Relaxed structures: Im-3m Li(100) on Fd-3m YPt2(100)

5 cells of Li(100) on 2 of YPt2(100), with [012] along [001]; the film is strained by −1.7% and −1.7% in the plane and +3.5% along its normal. The learned potential PET-MAD placed the film on the substrate, for up to three pairs of terminations. DFT then relaxed up to 6 Å on each side of the interface, with the rest of the substrate held and the rest of the film rigid, and the same atoms of each slab alone.

The interface (Li35Pt28Y14), relaxed in r2SCAN+rVV10:
77
Lattice="5.3971 5.3971 0 -5.3971 5.3971 0 0 0 38.4" pbc="T T F"
Y -3.076 5.404 7.279
Y 2.321 5.404 7.279
Pt 0.07 1.44 8.132
Pt 0.057 3.978 8.126
Pt 0.07 6.837 8.132
Pt 0.057 9.375 8.126
Y 2.628 2.708 9.18
Y 2.628 8.105 9.18
Pt -1.589 5.407 9.758
Pt 3.808 5.407 9.758
Pt -4.287 5.396 10.172
Pt 1.11 5.396 10.172
Y -0.059 2.698 11.019
Y -0.059 8.095 11.019
Pt -2.673 4.074 11.903
Pt 2.724 4.074 11.903
Pt -2.68 6.758 11.881
Pt 2.717 6.758 11.881
Y 0 0 12.851
Y 0 5.397 12.851
Pt -1.349 2.699 13.805
Pt 1.349 2.698 13.805
Pt -1.349 8.096 13.805
Pt 1.349 8.096 13.805
Y -2.679 5.436 14.768
Y 2.701 5.434 14.756
Pt -0.004 9.614 15.536
Pt 0.009 4.209 15.646
Pt 0 1.529 15.807
Pt 0.004 6.911 15.854
Y 2.707 2.739 16.674
Y 2.675 8.118 16.668
Pt -4.035 5.357 17.489
Pt 4.05 5.369 17.504
Pt -1.368 5.419 17.672
Pt 1.39 5.416 17.676
Y -0.013 2.856 18.59
Y -0.006 8.025 18.664
Pt -2.919 3.997 19.487
Pt 2.948 3.997 19.517
Pt -2.979 6.825 19.465
Pt 2.994 6.83 19.504
Li -0.027 0.051 19.81
Li -1.201 5.428 20.438
Li 1.201 5.433 20.362
Li 1.373 2.832 21.453
Li -1.523 7.892 21.507
Li 1.433 8.054 21.455
Li -1.371 2.904 21.575
Li -3.559 5.377 21.595
Li 3.511 5.391 21.729
Li 0.338 5.848 22.895
Li 0.376 1.042 23.933
Li -1.957 5.148 24.026
Li -0.36 8.68 23.988
Li 1.852 3.96 24.099
Li 2.691 7.366 24.126
Li -0.545 3.087 25.85
Li -3.783 4.167 25.85
Li 3.772 5.246 25.85
Li 0.534 6.325 25.85
Li -2.704 7.405 25.85
Li 0.534 0.93 27.592
Li 1.613 4.169 27.592
Li -1.625 5.248 27.592
Li 2.692 7.407 27.592
Li -0.546 8.486 27.592
Li -0.544 3.093 29.344
Li -3.782 4.172 29.344
Li 3.774 5.252 29.344
Li 0.535 6.331 29.344
Li -2.703 7.411 29.344
Li 0.535 0.934 31.25
Li 1.615 4.172 31.25
Li -1.624 5.251 31.25
Li 2.694 7.41 31.25
Li -0.544 8.49 31.25

The strained slab of Im-3m Li(100) alone (Li35), relaxed in r2SCAN+rVV10:
35
Lattice="5.3971 5.3971 0 -5.3971 5.3971 0 0 0 24" pbc="T T F"
Li 0.561 0.995 6.378
Li 1.641 4.234 6.378
Li -1.598 5.313 6.378
Li 2.72 7.472 6.378
Li -0.518 8.551 6.378
Li -0.518 3.153 8.409
Li -3.756 4.232 8.409
Li 3.799 5.312 8.409
Li 0.561 6.391 8.409
Li -2.677 7.471 8.409
Li 0.561 0.993 10.29
Li 1.64 4.231 10.29
Li -1.598 5.311 10.29
Li 2.72 7.47 10.29
Li -0.519 8.549 10.29
Li -0.519 3.151 12
Li -3.757 4.23 12
Li 3.799 5.31 12
Li 0.561 6.389 12
Li -2.677 7.469 12
Li 0.56 0.994 13.742
Li 1.64 4.232 13.742
Li -1.599 5.312 13.742
Li 2.719 7.471 13.742
Li -0.519 8.55 13.742
Li -0.517 3.157 15.494
Li -3.756 4.236 15.494
Li 3.8 5.316 15.494
Li 0.562 6.395 15.494
Li -2.676 7.474 15.494
Li 0.562 0.998 17.4
Li 1.641 4.236 17.4
Li -1.597 5.315 17.4
Li 2.72 7.474 17.4
Li -0.518 8.553 17.4

The interface (Li35Pt28Y14), relaxed in r2SCAN+rVV10:
77
Lattice="5.3971 5.3971 0 -5.3971 5.3971 0 0 0 38.4" pbc="T T F"
Pt -0.001 3.513 7.175
Pt -0.001 8.911 7.175
Y -2.697 8.039 7.685
Y 2.7 8.039 7.685
Pt -4.101 5.46 8.57
Pt -1.303 5.458 8.568
Pt 1.297 5.46 8.57
Pt 4.094 5.458 8.568
Y 0.003 2.597 9.667
Y 0.003 7.994 9.667
Pt -2.701 4.079 10.467
Pt 2.697 4.079 10.467
Pt -2.699 6.759 10.462
Pt 2.698 6.759 10.462
Y 0 5.351 11.461
Y 0 10.748 11.461
Pt -1.349 2.699 12.374
Pt 1.349 2.698 12.374
Pt -1.349 8.096 12.374
Pt 1.349 8.096 12.374
Y -2.699 5.397 13.328
Y 2.698 5.397 13.328
Pt 0 1.349 14.282
Pt 0 4.048 14.282
Pt 0 6.746 14.282
Pt 0 9.445 14.282
Y -2.676 2.694 15.234
Y -2.661 8.095 15.219
Pt -4.081 5.415 16.206
Pt -1.386 5.387 16.168
Pt 1.32 5.398 16.221
Pt 4.007 5.411 16.172
Y 0.073 2.719 17.06
Y 0.058 8.108 17.093
Pt -2.765 3.999 18.076
Pt 2.696 3.988 18.101
Pt -2.713 6.748 18.105
Pt 2.654 6.733 18.161
Y 0.01 5.416 18.916
Y 5.353 5.421 18.902
Pt -0.987 2.753 19.743
Pt -1.021 8.062 19.869
Li 1.525 2.626 20.066
Li 1.728 8.132 20.142
Li -2.523 5.44 20.362
Li 2.745 5.138 20.496
Li -0.14 9.498 21.773
Li -0.771 1.373 21.95
Li -0.31 4.018 22.008
Li 0.353 6.843 22.002
Li -2.263 7.884 22.216
Li -3.273 5.105 22.951
Li 2.169 4.977 23.883
Li -2.465 2.667 24.119
Li 0.886 1.877 24.294
Li -1.097 6.083 24.389
Li -0.228 9.284 24.446
Li -0.162 3.909 26.002
Li -3.4 4.989 26.002
Li 4.156 6.068 26.002
Li 0.918 7.148 26.002
Li -2.321 8.227 26.002
Li 0.917 1.752 27.744
Li -2.321 2.832 27.744
Li 1.996 4.991 27.744
Li -1.242 6.07 27.744
Li -0.162 9.308 27.744
Li -0.161 3.915 29.496
Li -3.399 4.995 29.496
Li 4.157 6.074 29.496
Li 0.919 7.153 29.496
Li -2.32 8.233 29.496
Li 0.918 1.756 31.402
Li -2.32 2.835 31.402
Li 1.998 4.994 31.402
Li -1.24 6.074 31.402
Li -0.161 9.312 31.402

The interface (Li35Pt28Y14), relaxed in r2SCAN+rVV10:
77
Lattice="5.3971 5.3971 0 -5.3971 5.3971 0 0 0 38.4" pbc="T T F"
Pt 0.001 1.44 7.347
Pt 0.001 3.992 7.327
Pt 0.001 6.837 7.347
Pt 0.001 9.389 7.327
Y -2.699 2.71 7.89
Y 2.698 2.71 7.89
Pt -4.057 5.398 9.147
Pt -1.336 5.395 9.149
Pt 1.34 5.398 9.147
Pt 4.061 5.395 9.149
Y 0.003 2.704 9.976
Y 0.003 8.101 9.976
Pt -2.7 4.05 10.999
Pt 2.697 4.05 10.999
Pt -2.697 6.759 10.987
Pt 2.7 6.759 10.987
Y 0.001 0.001 11.937
Y 0.001 5.398 11.937
Pt -1.349 2.699 12.873
Pt 1.349 2.698 12.873
Pt -1.349 8.096 12.873
Pt 1.349 8.096 12.873
Y -2.699 5.397 13.828
Y 2.698 5.397 13.828
Pt 0.008 1.349 14.768
Pt -0.005 4.056 14.768
Pt -0.002 6.75 14.787
Pt 0.004 9.451 14.78
Y -2.698 2.698 15.697
Y -2.675 8.097 15.698
Pt -4.028 5.41 16.696
Pt -1.357 5.39 16.709
Pt 1.369 5.386 16.691
Pt 4.043 5.418 16.692
Y 0.026 2.702 17.44
Y 0.014 8.102 17.491
Pt -2.717 4.002 18.643
Pt 2.731 4.02 18.647
Pt -2.683 6.772 18.663
Pt 2.678 6.766 18.661
Y 0.016 5.39 19.294
Y 5.37 5.413 19.299
Li -1.336 2.664 20.436
Li 1.457 2.813 20.494
Li 1.468 8.023 20.611
Li -1.453 8.118 20.575
Li -2.761 5.351 20.874
Li 2.721 5.443 21.189
Li -0.667 6.266 22.51
Li 0.265 9.573 22.55
Li 0.911 1.576 22.649
Li -1.695 3.381 22.867
Li 0.769 4.278 23.743
Li 4.16 6.119 24.01
Li -1.972 8.392 23.957
Li 1.378 7.404 24.056
Li -3.005 5.296 24.266
Li 1.304 1.983 25.839
Li -1.935 3.062 25.839
Li 2.383 5.221 25.839
Li -0.855 6.3 25.839
Li 0.224 9.539 25.839
Li -0.856 0.905 27.581
Li 0.224 4.144 27.581
Li -3.015 5.223 27.581
Li 1.303 7.382 27.581
Li -1.935 8.461 27.581
Li 1.305 1.988 29.334
Li -1.934 3.068 29.334
Li 2.384 5.227 29.334
Li -0.854 6.306 29.334
Li 0.225 9.544 29.334
Li -0.854 0.909 31.239
Li 0.225 4.147 31.239
Li -3.013 5.226 31.239
Li 1.304 7.385 31.239
Li -1.934 8.464 31.239
